Relaxed structures from a DFT study of these cases:
- the etch reaction Ag(s) + HI(g) + PMe3(g) → AgI(PMe3)(g) + 0.5 H2(g) of bulk Ag (Fm-3m)
- the added Ag atom (originally bonded to 3 Ag) carrying 1 I on Ag(111) with an adatom
- the reaction AgI(PMe3)* → AgI(PMe3)(g) at the added Ag atom (originally bonded to 3 Ag) on Ag(111) with an adatom
- the reaction AgI* + PMe3(g) → AgI(PMe3)* at the added Ag atom (originally bonded to 3 Ag) on Ag(111) with an adatom
- the reaction Ag* + HI(g) + PMe3(g) → AgI(PMe3)(g) + 0.5 H2(g) at the added Ag atom (originally bonded to 3 Ag) on Ag(111) with an adatom
- the added Ag atom (originally bonded to 3 Ag) carrying 1 I and 1 PMe3 on Ag(111) with an adatom

They can include metastable forms and reference structures, such as a clean host or a free molecule. Learned potentials proposed many of the starting structures, and made any amorphous part.

A slab (Ag75), relaxed in r2SCAN+rVV10 with the first 25 atoms held:
75
Lattice="14.4128 0 0 7.2064 12.4819 0 0 0 27.5" pbc="T T F"
Ag 1.441 0.832 6
Ag 4.324 0.832 6
Ag 7.206 0.832 6
Ag 10.089 0.832 6
Ag 12.972 0.832 6
Ag 2.883 3.329 6
Ag 5.765 3.329 6
Ag 8.648 3.329 6
Ag 11.53 3.329 6
Ag 14.413 3.329 6
Ag 4.324 5.825 6
Ag 7.206 5.825 6
Ag 10.089 5.825 6
Ag 12.972 5.825 6
Ag 15.854 5.825 6
Ag 5.765 8.321 6
Ag 8.648 8.321 6
Ag 11.53 8.321 6
Ag 14.413 8.321 6
Ag 17.295 8.321 6
Ag 7.206 10.818 6
Ag 10.089 10.818 6
Ag 12.972 10.818 6
Ag 15.854 10.818 6
Ag 18.737 10.818 6
Ag 2.883 1.665 8.338
Ag 5.764 1.664 8.337
Ag 8.647 1.664 8.337
Ag 11.529 1.665 8.337
Ag 14.413 1.666 8.337
Ag 4.324 4.161 8.338
Ag 7.205 4.161 8.337
Ag 10.088 4.161 8.337
Ag 12.97 4.161 8.338
Ag 15.853 4.162 8.336
Ag 5.764 6.656 8.337
Ag 8.647 6.658 8.336
Ag 11.53 6.657 8.338
Ag 14.412 6.658 8.337
Ag 17.294 6.659 8.338
Ag 7.205 9.153 8.337
Ag 10.087 9.154 8.337
Ag 12.97 9.153 8.338
Ag 15.854 9.153 8.337
Ag 18.737 9.154 8.338
Ag 11.529 11.65 8.337
Ag 14.412 11.649 8.336
Ag 8.647 11.651 8.337
Ag 17.296 11.65 8.338
Ag 20.178 11.651 8.338
Ag -0.001 0.001 10.679
Ag 2.882 0 10.674
Ag 5.765 0.001 10.674
Ag 8.645 0.001 10.675
Ag 11.527 0.001 10.675
Ag 1.442 2.498 10.676
Ag 4.325 2.497 10.675
Ag 7.205 2.499 10.674
Ag 10.087 2.497 10.676
Ag 12.971 2.497 10.677
Ag 2.882 4.993 10.675
Ag 5.765 4.994 10.674
Ag 8.646 4.995 10.674
Ag 11.529 4.993 10.676
Ag 14.412 4.994 10.675
Ag 4.323 7.49 10.674
Ag 7.205 7.491 10.674
Ag 10.088 7.49 10.672
Ag 12.971 7.49 10.676
Ag 15.853 7.49 10.674
Ag 8.648 9.986 10.673
Ag 11.529 9.985 10.674
Ag 14.413 9.986 10.676
Ag 17.294 9.986 10.676
Ag 20.177 9.988 10.676

A molecule (AgC3H9IP), relaxed in r2SCAN+rVV10:
15
AgC3H9IP
Ag 0.16 2.314 1.069
I 0.344 4.617 2.191
P 0.011 0.213 0.089
C 0.71 0.074 -1.587
C 0.859 -1.114 1.002
C -1.677 -0.439 -0.113
H 1.765 0.345 -1.565
H 0.196 0.763 -2.256
H 0.606 -0.944 -1.968
H 0.749 -2.073 0.491
H 1.917 -0.873 1.094
H 0.44 -1.19 2.005
H -2.164 -0.498 0.86
H -1.66 -1.431 -0.569
H -2.256 0.237 -0.742
